Relaxed crystal structures

ScZr5N4 (C2/m), relaxed in r2SCAN:
{"group": "C2/m", "cell": {"a": 13.84, "b": 3.278, "c": 6.591, "beta": 104.25}, "sites": [["Sc", "2a", 0, 0, 0], ["Zr", "2c", 0, 0, 0.5], ["Zr", "4i", 0.3316, 0, 0.6827], ["Zr", "4i", 0.3374, 0, 0.1528], ["N", "4i", 0.166, 0, 0.0833], ["N", "4i", 0.4963, 0, 0.7494]]}

Zr4Pd2N (Fd-3m), no spin, relaxed in r2SCAN:
{"group": "Fd-3m", "origin": 2, "cell": {"a": 12.486}, "sites": [["Zr", "16c", 0, 0, 0], ["Zr", "48f", 0.4441, 0.125, 0.125], ["Pd", "32e", 0.2152, 0.2152, 0.2152], ["N", "16d", 0.5, 0.5, 0.5]]}

ZrIrSn (P-62m), relaxed in PBEsol:
{"group": "P-62m", "cell": {"a": 7.288, "c": 3.693}, "sites": [["Zr", "3f", 0.3957, 0, 0], ["Ir", "1a", 0, 0, 0], ["Ir", "2d", "1/3", "2/3", 0.5], ["Sn", "3g", 0.7328, 0, 0.5]]}

Zr4Rh2N (Fd-3m), no spin, relaxed in r2SCAN:
{"group": "Fd-3m", "origin": 2, "cell": {"a": 12.393}, "sites": [["Zr", "16c", 0, 0, 0], ["Zr", "48f", 0.4421, 0.125, 0.125], ["Rh", "32e", 0.2163, 0.2163, 0.2163], ["N", "16d", 0.5, 0.5, 0.5]]}

ZrOsSi (P-62m), no spin, relaxed in r2SCAN:
{"group": "P-62m", "cell": {"a": 6.648, "c": 3.746}, "sites": [["Zr", "3f", 0.4163, 0, 0], ["Os", "3g", 0.7551, 0, 0.5], ["Si", "1a", 0, 0, 0], ["Si", "2d", "1/3", "2/3", 0.5]]}
